Relaxed structures from a DFT study of C on O's site in a stack of monoclinic HfO2(010) between TiN(001) electrodes

They can include metastable forms and reference structures, such as a clean host or a free molecule. Learned potentials proposed many of the starting structures, and made any amorphous part.

A periodic cell (CHf56N60O111Ti60), relaxed in r2SCAN:
288
Lattice="10.59 0 0 3.6134 10.0883 0 0.1023 0.1834 29.9502" pbc="T T T"
Ti 7.383 0.648 0.034
Ti 3.295 1.375 0.016
Ti 5.705 3.164 0.049
N 10.067 4.463 0.004
Ti 8.03 4.882 0.011
N 5.964 5.292 0.023
N 12.424 6.144 0.027
Ti 6.289 7.39 0.018
Ti 8.653 9.088 -0.002
N 6.583 9.466 0.021
N 9.417 0.229 0.068
N 5.311 1.074 0.068
Ti 9.704 2.351 0.068
Ti 1.485 4.094 0.063
N 10.716 8.651 0.071
Ti 4.483 9.825 0.069
Ti 12.702 8.237 0.168
N 7.379 0.665 2.133
N 3.269 1.493 2.082
Ti 1.214 1.913 2.095
N 9.748 2.355 2.117
Ti 7.698 2.778 2.127
N 5.642 3.183 2.099
Ti 3.584 3.615 2.071
N 1.526 4.018 2.11
Ti 10.067 4.464 2.114
N 8.009 4.872 2.1
Ti 5.956 5.291 2.107
N 3.899 5.703 2.091
Ti 12.423 6.107 2.143
N 10.374 6.55 2.124
Ti 8.32 6.967 2.116
N 6.273 7.375 2.099
Ti 4.228 7.785 2.105
N 12.739 8.227 2.132
N 8.626 9.062 2.126
Ti 6.587 9.47 2.128
N 4.514 9.898 2.116
Ti 9.428 0.265 2.155
Ti 5.32 1.068 2.152
Ti 10.658 8.644 2.166
N 9.433 0.242 4.232
N 5.323 1.082 4.236
Ti 3.266 1.503 4.213
N 1.215 1.918 4.199
Ti 9.748 2.347 4.22
N 7.69 2.767 4.232
Ti 5.634 3.194 4.185
N 3.583 3.596 4.207
Ti 1.526 4.024 4.211
N 10.06 4.446 4.243
Ti 8.007 4.865 4.245
N 5.951 5.277 4.224
Ti 3.901 5.692 4.237
N 12.43 6.121 4.242
N 8.319 6.961 4.244
Ti 6.263 7.37 4.237
N 4.207 7.797 4.211
Ti 12.736 8.226 4.242
N 6.571 9.48 4.232
Ti 4.514 9.898 4.211
Ti 7.383 0.667 4.26
Ti 10.367 6.543 4.275
N 10.681 8.651 4.261
Ti 8.631 9.051 4.258
Ti 9.447 0.248 6.318
Ti 5.321 1.11 6.318
N 3.267 1.494 6.321
Ti 1.228 1.931 6.287
N 9.745 2.341 6.327
Ti 7.665 2.775 6.333
Ti 3.587 3.581 6.323
N 1.53 4.018 6.337
Ti 5.941 5.249 6.341
N 3.892 5.69 6.336
N 6.26 7.364 6.335
Ti 4.211 7.789 6.313
N 12.742 8.227 6.333
Ti 6.576 9.475 6.348
N 4.518 9.901 6.315
N 7.382 0.669 6.364
N 5.627 3.18 6.368
Ti 10.058 4.434 6.386
N 7.997 4.856 6.356
Ti 12.426 6.114 6.354
N 10.374 6.541 6.357
Ti 8.32 6.948 6.382
Ti 10.668 8.649 6.383
N 8.626 9.072 6.351
N 9.46 0.241 8.449
Ti 7.387 0.784 8.418
N 5.327 1.087 8.444
Ti 3.251 1.508 8.394
N 1.224 1.919 8.362
Ti 9.802 2.272 8.383
N 7.662 2.769 8.447
N 3.55 3.575 8.437
Ti 1.551 3.978 8.395
Ti 7.929 4.765 8.414
Ti 3.902 5.683 8.4
Ti 10.403 6.521 8.38
Ti 6.202 7.344 8.383
N 4.206 7.795 8.389
Ti 12.814 8.275 8.374
Ti 8.603 9.143 8.37
Ti 4.507 9.913 8.375
N 5.932 5.251 8.528
N 12.432 6.152 8.529
N 8.343 6.95 8.536
N 10.666 8.67 8.522
N 6.563 9.45 8.521
N 10.052 4.421 8.575
Ti 5.564 3.148 8.684
O 3.212 1.307 10.428
O 4.498 9.885 10.446
O 7.721 0.624 10.527
O 9.919 2.234 10.461
O 3.846 5.666 10.463
O 6.382 7.3 10.491
O 12.643 8.336 10.537
O 5.223 3.344 10.59
O 12.104 4.236 10.584
O 7.994 4.914 10.569
O 10.43 6.562 10.644
O 8.565 8.965 10.644
Hf 10.635 8.937 10.699
Hf 10.011 4.128 10.795
Hf 8.33 6.881 10.775
Hf 6.402 9.48 10.783
Hf 12.622 6.296 10.886
Hf 9.694 0.322 11.204
Hf 5.668 5.251 11.323
Hf 3.192 2.997 11.439
O 5.227 6.704 12.6
O 1.618 2.634 12.659
O 10.902 8.919 12.702
O 9.675 4.182 12.783
O 4.127 4.283 12.796
O 12.584 6.144 12.841
O 8.477 6.841 12.846
O 6.289 9.359 12.813
O 9.309 1.398 12.93
O 4.159 1.734 12.891
O 6.74 4.293 12.892
O 3.326 9.124 12.86
Hf 4.798 8.089 13.834
Hf 10.725 2.752 13.893
Hf 5.436 3.034 13.907
Hf 9.906 7.833 14.035
Hf 8.224 5.024 14.16
Hf 3.761 0.272 14.28
Hf 2.897 5.208 14.34
Hf 12.745 10.015 14.357
O 5.589 1.184 14.84
O 10.027 6.054 14.797
O 10.778 1.068 14.993
O 4.51 6.277 15.009
O 1.5 3.819 15.191
O 8.594 8.849 15.191
O 11.237 8.831 15.287
O 6.024 8.886 15.329
O 4.195 3.749 15.386
O 9.42 3.725 15.385
O 6.823 3.781 15.352
O 3.378 8.738 15.463
O 7.344 6.253 15.609
O 8.194 1.173 15.746
O 2.854 1.275 15.678
O 12.554 6.229 15.784
Hf 6.466 0.157 16.415
Hf 10.878 5.149 16.439
Hf 5.592 5.213 16.415
Hf 4.767 10.172 16.507
Hf 2.873 2.929 16.907
Hf 8.164 2.89 16.884
Hf 7.339 7.929 16.854
Hf 12.614 7.93 16.95
O 10.661 6.97 17.318
O 1.15 1.875 17.505
O 6.405 1.873 17.488
O 5.644 6.92 17.485
O 8.753 9.315 17.803
O 1.63 4.279 17.935
O 4.308 4.29 17.882
O 9.585 4.283 17.899
O 6.153 9.361 17.936
O 3.479 9.492 17.922
O 6.942 4.315 17.98
O 11.352 9.393 17.976
O 3.782 1.851 18.347
O 9.042 1.856 18.398
O 8.209 6.9 18.391
C 2.724 7.02 18.583
Hf 5.528 2.919 19.033
Hf 10.811 2.894 19.025
Hf 4.584 7.857 19.017
Hf 10.018 7.916 18.98
Hf 8.25 5.132 19.449
Hf 2.949 5.205 19.436
Hf 12.71 10.142 19.435
Hf 7.404 10.17 19.424
O 5.557 1.14 20.082
O 10.822 1.173 20.099
O 4.793 6.118 20.062
O 10.06 6.172 20.059
O 1.522 3.743 20.477
O 6.866 3.725 20.484
O 5.992 8.823 20.48
O 8.646 8.796 20.542
O 11.28 8.78 20.518
O 4.257 3.692 20.629
O 9.474 3.748 20.585
O 3.361 8.85 20.653
O 2.907 1.151 20.922
O 8.185 1.128 20.983
O 7.37 6.166 20.964
O 12.739 6.105 21.159
Hf 1.142 0.149 21.575
Hf 5.626 5.117 21.599
Hf 10.919 5.142 21.585
Hf 10.057 10.204 21.587
Hf 2.907 2.863 22.017
Hf 7.312 7.925 21.964
Hf 12.643 7.926 22.022
Hf 8.231 2.839 22.08
O 1.164 1.86 22.697
O 10.894 6.844 22.742
O 5.552 6.89 22.686
O 6.462 1.79 22.821
O 1.746 4.235 23.141
O 6.952 4.228 23.115
O 4.326 4.298 23.132
O 9.614 4.351 23.064
O 6.134 9.339 23.091
O 11.409 9.298 23.139
O 3.463 9.415 23.1
O 8.737 9.352 23.094
O 8.216 6.888 23.484
O 3.747 1.844 23.613
O 9.275 1.826 23.558
O 2.93 7.002 23.677
Hf 4.722 8.104 24.141
Hf 5.476 2.899 24.246
Hf 10.888 3.016 24.187
Hf 9.94 7.915 24.16
Hf 2.995 5.212 24.528
Hf 8.195 5.14 24.558
Hf 7.358 10.084 24.608
Hf 12.621 10.091 24.634
O 5.206 1.261 25.536
O 11.876 4.825 25.495
O 4.793 6.577 25.547
O 9.374 3.769 25.65
O 6.804 3.941 25.609
O 9.62 6.346 25.595
O 8.563 8.73 25.617
O 11.15 8.878 25.585
O 5.87 9.072 25.631
O 0.94 1.848 25.651
O 4.144 3.985 25.741
O 3.301 8.873 25.724
O 7.967 1.351 25.762
Hf 10.007 10.156 26.616
Hf 6.035 5.435 26.92
Hf 10.535 4.871 27.022
Hf 7.925 2.864 27.184
Hf 8.503 7.275 27.225
Hf 4.601 8.165 27.16
Hf 1.164 1.831 27.615
Hf 3.721 3.746 27.749
O 3.192 1.815 27.829
O 8.13 5.066 27.752
O 6.454 7.36 27.774
O 9.88 2.784 27.899
O 5.838 3.509 27.9
O 1.643 4.024 27.901
O 4.128 5.921 27.871
O 10.39 6.652 27.944
O 8.919 9.158 28.003
O 4.511 9.994 27.961
O 7.343 1.083 28.064
N 4.288 7.99 29.802
N 1.291 2.061 29.908
N 7.81 2.969 29.916
N 3.694 3.789 29.891
Ti 3.997 5.981 29.934
Ti 10.5 6.745 29.931
N 8.426 7.15 29.889

A periodic cell (CHf56N60O111Ti60), relaxed in r2SCAN:
288
Lattice="10.59 0 0 3.6134 10.0883 0 0.1023 0.1834 29.9502" pbc="T T T"
Ti 7.369 0.665 0.038
Ti 3.285 1.387 0.019
N 10.056 4.472 0.018
Ti 8.018 4.888 0.015
N 5.954 5.302 0.033
N 12.413 6.155 0.031
Ti 6.28 7.399 0.023
N 6.572 9.476 0.021
N 9.406 0.241 0.072
N 5.299 1.085 0.071
Ti 9.695 2.362 0.071
Ti 5.695 3.178 0.051
Ti 1.475 4.106 0.065
N 10.703 8.661 0.074
Ti 4.47 9.831 0.071
Ti 12.69 8.247 0.174
N 7.364 0.681 2.141
N 3.255 1.51 2.088
Ti 1.2 1.93 2.101
N 9.734 2.371 2.124
Ti 7.683 2.793 2.135
N 5.627 3.2 2.11
Ti 3.571 3.633 2.079
N 1.512 4.035 2.115
Ti 10.054 4.479 2.123
N 7.995 4.887 2.107
Ti 5.94 5.306 2.113
N 3.884 5.72 2.099
Ti 12.409 6.123 2.147
N 10.361 6.565 2.128
Ti 8.308 6.983 2.126
N 6.259 7.391 2.102
Ti 4.213 7.8 2.113
N 12.724 8.243 2.14
N 8.612 9.079 2.128
Ti 6.574 9.486 2.13
N 4.5 9.914 2.12
Ti 9.413 0.281 2.159
Ti 5.305 1.085 2.156
Ti 10.644 8.661 2.171
N 9.415 0.266 4.242
N 5.306 1.105 4.246
Ti 3.25 1.525 4.22
N 1.197 1.941 4.206
Ti 9.729 2.37 4.232
N 7.673 2.79 4.245
Ti 5.617 3.215 4.204
N 3.565 3.621 4.216
Ti 1.506 4.05 4.222
N 5.933 5.3 4.234
Ti 3.881 5.717 4.247
N 8.301 6.985 4.247
Ti 6.246 7.395 4.241
N 4.19 7.82 4.22
N 6.555 9.503 4.235
Ti 4.498 9.92 4.219
Ti 7.364 0.692 4.269
N 10.041 4.469 4.255
Ti 7.99 4.885 4.255
N 12.412 6.144 4.256
Ti 10.351 6.564 4.286
Ti 12.718 8.248 4.252
N 10.663 8.674 4.269
Ti 8.613 9.078 4.265
Ti 9.423 0.274 6.333
Ti 5.303 1.135 6.333
N 3.247 1.525 6.332
Ti 1.205 1.963 6.295
N 9.724 2.371 6.341
Ti 3.56 3.616 6.336
N 6.241 7.396 6.34
Ti 4.187 7.818 6.322
N 12.72 8.257 6.343
N 4.497 9.931 6.318
N 7.361 0.699 6.381
Ti 7.649 2.802 6.351
N 5.606 3.211 6.388
N 1.506 4.049 6.351
Ti 10.037 4.467 6.401
N 7.975 4.886 6.373
Ti 5.918 5.285 6.357
N 3.87 5.722 6.353
Ti 12.402 6.146 6.38
N 10.349 6.572 6.372
Ti 8.299 6.978 6.371
Ti 10.651 8.681 6.391
N 8.607 9.099 6.361
Ti 6.557 9.505 6.352
Ti 7.359 0.81 8.444
Ti 3.227 1.548 8.404
N 1.201 1.952 8.368
Ti 9.773 2.307 8.4
N 3.523 3.62 8.446
Ti 1.529 3.99 8.415
Ti 7.901 4.829 8.436
Ti 3.905 5.731 8.416
Ti 10.318 6.58 8.402
Ti 6.211 7.379 8.399
N 4.184 7.835 8.388
Ti 12.78 8.322 8.384
Ti 8.589 9.151 8.38
Ti 4.491 9.947 8.371
N 9.438 0.275 8.476
N 5.303 1.116 8.461
N 7.642 2.804 8.468
N 8.312 6.991 8.532
N 6.548 9.495 8.516
Ti 5.545 3.184 8.625
N 10.022 4.459 8.595
N 5.907 5.292 8.55
N 12.402 6.188 8.566
N 10.641 8.708 8.556
O 4.487 9.909 10.436
O 3.137 1.367 10.454
O 9.915 2.271 10.485
O 3.851 5.808 10.537
O 6.384 7.369 10.458
O 12.61 8.358 10.541
O 7.7 0.651 10.559
O 5.163 3.374 10.599
O 12.077 4.229 10.592
O 7.953 4.998 10.61
O 10.339 6.617 10.605
O 8.552 8.981 10.681
Hf 9.967 4.171 10.814
Hf 12.561 6.302 10.77
Hf 10.611 8.973 10.784
Hf 6.393 9.514 10.77
Hf 8.294 6.938 11.034
Hf 9.693 0.321 11.181
Hf 5.687 5.247 11.335
Hf 3.279 3.038 11.484
O 5.738 6.685 12.713
O 9.687 4.226 12.828
O 4.16 4.455 12.771
O 12.119 6.226 12.795
O 11.003 8.914 12.768
O 3.392 9.056 12.839
O 6.336 9.407 12.785
O 9.445 1.41 12.904
O 4.144 1.81 12.931
O 6.742 4.197 12.878
O 1.816 3.255 12.999
O 8.827 6.779 12.956
Hf 4.88 8.021 13.819
Hf 10.707 2.812 13.966
Hf 5.416 3.099 14.025
Hf 10.636 7.314 13.981
Hf 2.642 5.017 14.159
Hf 8.077 4.987 14.243
Hf 3.844 0.206 14.293
Hf 12.809 10.025 14.33
O 4.093 6.345 14.815
O 5.584 1.239 14.884
O 10.829 1.09 14.981
O 8.682 8.901 15.186
O 6.896 3.623 15.333
O 6.825 6.186 15.336
O 12.043 6.358 15.299
O 6.065 8.822 15.316
O 11.331 8.76 15.298
O 9.433 3.745 15.367
O 1.408 3.833 15.415
O 4.036 3.832 15.365
O 9.422 6.329 15.467
O 3.421 8.789 15.451
O 8.212 1.106 15.7
O 2.858 1.224 15.659
Hf 10.084 10.145 16.329
Hf 7.691 7.566 16.509
Hf 4.822 10.117 16.494
Hf 10.804 5.131 16.559
Hf 4.958 5.625 16.588
Hf 2.875 2.844 16.913
Hf 8.128 2.831 16.868
Hf 12.723 7.891 16.874
O 6.464 1.72 17.511
O 1.16 1.803 17.517
O 6.071 6.923 17.648
O 11.148 6.765 17.705
C 3.434 6.555 17.764
O 8.82 9.187 17.802
O 4.364 4.092 17.89
O 9.608 4.164 17.921
O 3.456 9.312 17.937
O 1.649 4.213 17.994
O 11.44 9.258 17.966
O 6.068 9.406 17.987
O 7.007 4.152 18.056
O 8.526 6.672 18.142
O 3.833 1.742 18.311
O 9.088 1.77 18.364
Hf 4.761 7.874 18.906
Hf 5.599 2.815 18.994
Hf 10.841 2.822 19.026
Hf 10.034 7.885 18.985
Hf 8.266 5.056 19.433
Hf 3.047 5.155 19.362
Hf 7.431 10.08 19.361
Hf 12.708 10.139 19.43
O 5.57 1.08 20.105
O 10.831 1.104 20.102
O 4.694 6.196 20.152
O 9.963 6.17 20.166
O 1.54 3.682 20.494
O 4.222 3.715 20.543
O 6.851 3.664 20.543
O 3.366 8.742 20.534
O 6.033 8.748 20.475
O 8.67 8.723 20.525
O 11.297 8.757 20.501
O 9.481 3.692 20.561
O 7.304 6.16 20.838
O 12.636 6.193 20.837
O 2.925 1.089 20.879
O 8.199 1.097 20.984
Hf 10.935 5.102 21.538
Hf 4.79 10.165 21.534
Hf 5.628 5.089 21.562
Hf 10.072 10.164 21.585
Hf 7.353 7.865 21.947
Hf 2.926 2.797 21.972
Hf 12.675 7.893 21.974
Hf 8.238 2.813 22.078
O 1.205 1.791 22.684
O 5.649 6.818 22.726
O 6.499 1.738 22.841
O 11.012 6.764 22.772
O 9.641 4.299 23.035
O 3.49 9.351 23.032
O 1.786 4.198 23.095
O 4.352 4.231 23.088
O 6.97 4.2 23.115
O 11.449 9.243 23.112
O 6.174 9.284 23.065
O 8.774 9.3 23.083
O 8.317 6.811 23.406
O 9.31 1.781 23.546
O 3.027 6.908 23.54
O 3.78 1.793 23.587
Hf 9.99 7.861 24.134
Hf 4.758 8.055 24.101
Hf 5.498 2.862 24.232
Hf 10.917 2.975 24.151
Hf 8.215 5.103 24.546
Hf 3.021 5.165 24.491
Hf 7.39 10.044 24.585
Hf 12.639 10.063 24.607
O 5.224 1.225 25.53
O 11.902 4.814 25.465
O 4.789 6.553 25.532
O 9.393 3.744 25.628
O 6.818 3.907 25.607
O 9.639 6.318 25.584
O 8.594 8.688 25.592
O 11.175 8.848 25.565
O 5.889 9.048 25.608
O 0.962 1.849 25.651
O 4.159 3.959 25.726
O 3.321 8.835 25.663
O 8 1.312 25.764
Hf 10.03 10.124 26.605
Hf 6.039 5.421 26.897
Hf 10.55 4.863 26.989
Hf 4.619 8.164 27.124
Hf 7.931 2.848 27.175
Hf 8.504 7.257 27.205
Hf 1.161 1.827 27.616
Hf 3.72 3.752 27.745
O 8.124 5.057 27.742
O 3.187 1.821 27.838
O 6.455 7.349 27.759
O 9.88 2.788 27.898
O 5.832 3.515 27.904
O 1.642 4.031 27.898
O 4.133 5.921 27.866
O 10.384 6.635 27.939
O 4.494 9.985 27.945
O 8.915 9.146 27.989
O 7.327 1.083 28.06
N 4.278 7.998 29.817
N 1.28 2.07 29.91
N 7.8 2.978 29.922
N 3.684 3.8 29.892
Ti 3.989 5.991 29.935
Ti 10.487 6.752 29.929
N 8.416 7.157 29.896
Ti 8.745 9.278 29.939

A periodic cell (Hf56N60O112Ti60), relaxed in r2SCAN:
288
Lattice="10.59 0 0 3.6134 10.0883 0 0.1023 0.1834 29.9502" pbc="T T T"
Ti 3.271 1.397 0.033
N 10.042 4.487 0.01
Ti 8.004 4.904 0.034
N 5.937 5.313 0.032
Ti 3.871 5.818 0.006
N 12.396 6.168 0.032
Ti 6.261 7.416 0.034
Ti 8.627 9.106 0.009
N 6.557 9.488 0.025
N 9.392 0.256 0.073
Ti 7.35 0.677 0.058
N 5.285 1.099 0.074
Ti 9.679 2.372 0.08
Ti 5.683 3.188 0.062
Ti 12.047 4.125 0.071
N 10.688 8.675 0.077
Ti 4.455 9.845 0.079
Ti 12.675 8.261 0.176
N 7.353 0.696 2.149
N 3.241 1.524 2.096
Ti 1.186 1.944 2.105
N 9.72 2.386 2.128
Ti 7.669 2.808 2.139
N 5.614 3.215 2.12
Ti 3.558 3.647 2.08
N 1.499 4.051 2.119
Ti 10.042 4.495 2.123
N 7.981 4.903 2.113
Ti 5.926 5.322 2.115
N 3.871 5.736 2.108
Ti 12.396 6.141 2.148
N 10.347 6.582 2.133
Ti 8.293 7 2.129
N 6.245 7.407 2.111
Ti 4.199 7.818 2.111
N 12.712 8.259 2.145
N 8.598 9.095 2.135
Ti 6.558 9.502 2.133
N 4.487 9.93 2.128
Ti 9.403 0.295 2.159
Ti 5.291 1.1 2.162
Ti 10.634 8.677 2.18
N 5.295 1.121 4.247
Ti 3.237 1.542 4.223
N 1.186 1.959 4.209
Ti 9.718 2.388 4.233
N 7.662 2.808 4.243
Ti 5.605 3.234 4.224
N 3.553 3.639 4.221
Ti 1.496 4.07 4.226
N 5.922 5.319 4.243
Ti 3.87 5.735 4.248
N 4.18 7.838 4.228
N 6.543 9.52 4.245
Ti 4.484 9.939 4.228
N 9.404 0.284 4.255
Ti 7.355 0.706 4.273
N 10.03 4.49 4.253
Ti 7.979 4.909 4.255
N 12.401 6.165 4.264
Ti 10.342 6.585 4.292
N 8.289 7.004 4.254
Ti 6.233 7.413 4.25
Ti 12.708 8.267 4.263
N 10.652 8.691 4.28
Ti 8.602 9.094 4.269
Ti 5.292 1.137 6.331
N 3.235 1.543 6.332
Ti 1.191 1.981 6.298
N 9.715 2.396 6.328
Ti 7.645 2.82 6.343
Ti 3.546 3.636 6.344
N 1.499 4.073 6.346
Ti 4.178 7.836 6.338
N 12.714 8.279 6.35
N 4.486 9.953 6.325
Ti 9.412 0.291 6.369
N 7.352 0.718 6.384
N 5.598 3.228 6.379
Ti 10.035 4.503 6.401
N 7.967 4.911 6.369
Ti 5.909 5.316 6.375
N 3.864 5.741 6.357
Ti 12.403 6.177 6.401
N 10.342 6.599 6.38
Ti 8.286 7.006 6.382
N 6.231 7.418 6.353
Ti 10.647 8.7 6.401
N 8.595 9.114 6.37
Ti 6.541 9.523 6.373
Ti 7.324 0.828 8.445
Ti 3.217 1.573 8.393
N 1.186 1.986 8.369
Ti 9.743 2.389 8.372
Ti 1.533 4.009 8.399
Ti 7.906 4.868 8.419
Ti 3.922 5.736 8.416
Ti 10.3 6.62 8.418
Ti 6.199 7.398 8.422
N 4.178 7.851 8.409
Ti 12.788 8.333 8.393
Ti 8.583 9.165 8.396
Ti 4.492 9.975 8.373
N 9.426 0.327 8.546
N 5.286 1.124 8.454
N 7.641 2.827 8.459
Ti 5.56 3.173 8.512
N 3.522 3.638 8.471
N 6.537 9.518 8.545
N 10.024 4.511 8.571
N 5.912 5.296 8.621
N 12.417 6.21 8.585
N 8.293 7.02 8.568
N 10.638 8.728 8.596
O 3.081 1.429 10.466
O 9.853 2.423 10.453
O 6.27 7.42 10.521
O 12.638 8.388 10.544
O 4.463 9.916 10.503
O 7.555 0.665 10.563
O 5.214 3.264 10.587
O 12.105 4.26 10.594
O 7.972 5.061 10.609
O 3.92 5.719 10.617
O 10.356 6.621 10.646
Hf 12.648 6.339 10.727
O 8.558 8.985 10.693
Hf 6.375 9.563 10.733
Hf 10 4.338 10.758
Hf 10.619 8.922 10.81
Hf 9.604 0.496 10.867
Hf 5.834 5.032 11.191
Hf 8.162 7.016 11.154
Hf 3.265 3.127 11.394
O 9.642 1.223 12.788
O 6.909 3.854 12.762
O 9.715 4.236 12.799
O 4.319 4.413 12.771
O 12.307 6.145 12.832
O 6.613 6.349 12.754
O 11.29 8.927 12.794
O 6.561 9.186 12.768
O 4.094 1.772 12.905
O 9.082 6.939 12.942
O 1.886 3.291 12.996
O 3.664 8.589 13.103
Hf 5.506 2.951 13.85
Hf 5.269 7.726 13.771
Hf 10.72 2.754 13.877
Hf 10.894 7.208 13.905
Hf 8.095 5.189 13.983
Hf 2.796 4.927 14.183
Hf 12.933 9.819 14.2
Hf 3.861 0.193 14.272
O 5.686 1.123 14.74
O 4.461 6.148 14.831
O 10.898 1.008 14.904
O 9.745 6.042 15.117
O 9.473 3.559 15.335
O 4.158 3.679 15.35
O 6.818 3.822 15.306
O 11.347 8.645 15.317
O 5.991 8.826 15.29
O 1.475 3.75 15.386
O 8.583 8.915 15.368
O 7.138 6.318 15.47
O 12.364 6.271 15.455
O 8.241 1.031 15.619
O 3.352 8.767 15.646
O 2.899 1.17 15.702
Hf 10.109 10.099 16.285
Hf 5.559 5.158 16.354
Hf 10.81 5.033 16.466
Hf 4.757 10.113 16.468
Hf 8.168 2.758 16.754
Hf 7.398 7.909 16.785
Hf 2.876 2.848 16.876
Hf 12.645 7.859 16.914
O 6.418 1.756 17.403
O 1.151 1.789 17.522
O 5.632 6.851 17.475
O 10.944 6.763 17.58
O 4.31 4.228 17.856
O 6.941 4.221 17.912
O 9.57 4.179 17.883
O 11.447 9.245 17.943
O 6.183 9.27 17.919
O 8.826 9.255 17.878
O 1.66 4.23 17.985
O 3.518 9.281 18.03
O 8.278 6.789 18.247
O 3.807 1.79 18.335
O 9.06 1.763 18.321
O 3.02 6.759 18.28
Hf 5.566 2.836 18.945
Hf 10.807 2.832 19.013
Hf 4.728 7.863 19.005
Hf 9.988 7.87 18.985
Hf 8.221 5.059 19.406
Hf 7.438 10.132 19.41
Hf 12.695 10.136 19.443
Hf 2.963 5.071 19.454
O 5.565 1.11 20.079
O 10.801 1.12 20.104
O 4.682 6.137 20.103
O 9.939 6.144 20.114
O 6.828 3.688 20.447
O 5.979 8.769 20.433
O 1.525 3.7 20.472
O 9.455 3.688 20.542
O 11.264 8.755 20.474
O 4.192 3.696 20.552
O 3.335 8.742 20.578
O 8.631 8.755 20.552
O 2.904 1.093 20.908
O 7.292 6.157 20.853
O 12.631 6.165 20.909
O 8.18 1.098 20.974
Hf 5.618 5.084 21.579
Hf 10.89 5.105 21.558
Hf 4.748 10.189 21.576
Hf 10.051 10.171 21.599
Hf 2.903 2.799 22.029
Hf 7.321 7.864 21.974
Hf 12.637 7.899 22.015
Hf 8.229 2.812 22.093
O 1.167 1.816 22.684
O 5.587 6.834 22.691
O 10.939 6.791 22.742
O 6.461 1.76 22.815
O 9.61 4.308 23.018
O 1.753 4.215 23.091
O 4.322 4.24 23.093
O 6.948 4.208 23.091
O 6.138 9.289 23.058
O 8.741 9.311 23.089
O 11.417 9.265 23.11
O 3.457 9.369 23.056
O 8.265 6.824 23.413
O 9.275 1.799 23.541
O 3.743 1.797 23.605
O 2.964 6.925 23.571
Hf 4.718 8.065 24.141
Hf 10.883 3.013 24.196
Hf 9.949 7.876 24.156
Hf 5.467 2.87 24.26
Hf 2.995 5.173 24.527
Hf 8.171 5.123 24.58
Hf 7.353 10.04 24.612
Hf 12.619 10.078 24.643
O 5.203 1.223 25.525
O 11.855 4.786 25.454
O 4.736 6.534 25.52
O 0.903 1.831 25.648
O 9.364 3.759 25.621
O 6.786 3.903 25.601
O 9.612 6.327 25.577
O 8.564 8.692 25.594
O 11.149 8.859 25.564
O 5.859 9.045 25.602
O 4.126 3.939 25.719
O 3.297 8.838 25.683
O 7.982 1.325 25.771
Hf 10.007 10.133 26.624
Hf 6.021 5.432 26.905
Hf 10.512 4.862 27.03
Hf 7.901 2.857 27.209
Hf 8.481 7.264 27.228
Hf 4.562 8.136 27.201
Hf 1.146 1.831 27.632
O 8.115 5.063 27.732
O 3.168 1.83 27.819
Hf 3.702 3.757 27.775
O 6.425 7.36 27.751
O 9.862 2.808 27.891
O 5.819 3.524 27.896
O 1.624 4.048 27.888
O 4.109 5.939 27.853
O 10.368 6.65 27.932
O 4.484 9.989 27.939
O 8.891 9.157 27.987
O 7.309 1.087 28.062
N 4.262 8.01 29.783
N 1.265 2.082 29.902
N 7.785 2.992 29.912
N 3.667 3.811 29.897
Ti 10.475 6.772 29.945
N 8.399 7.171 29.887
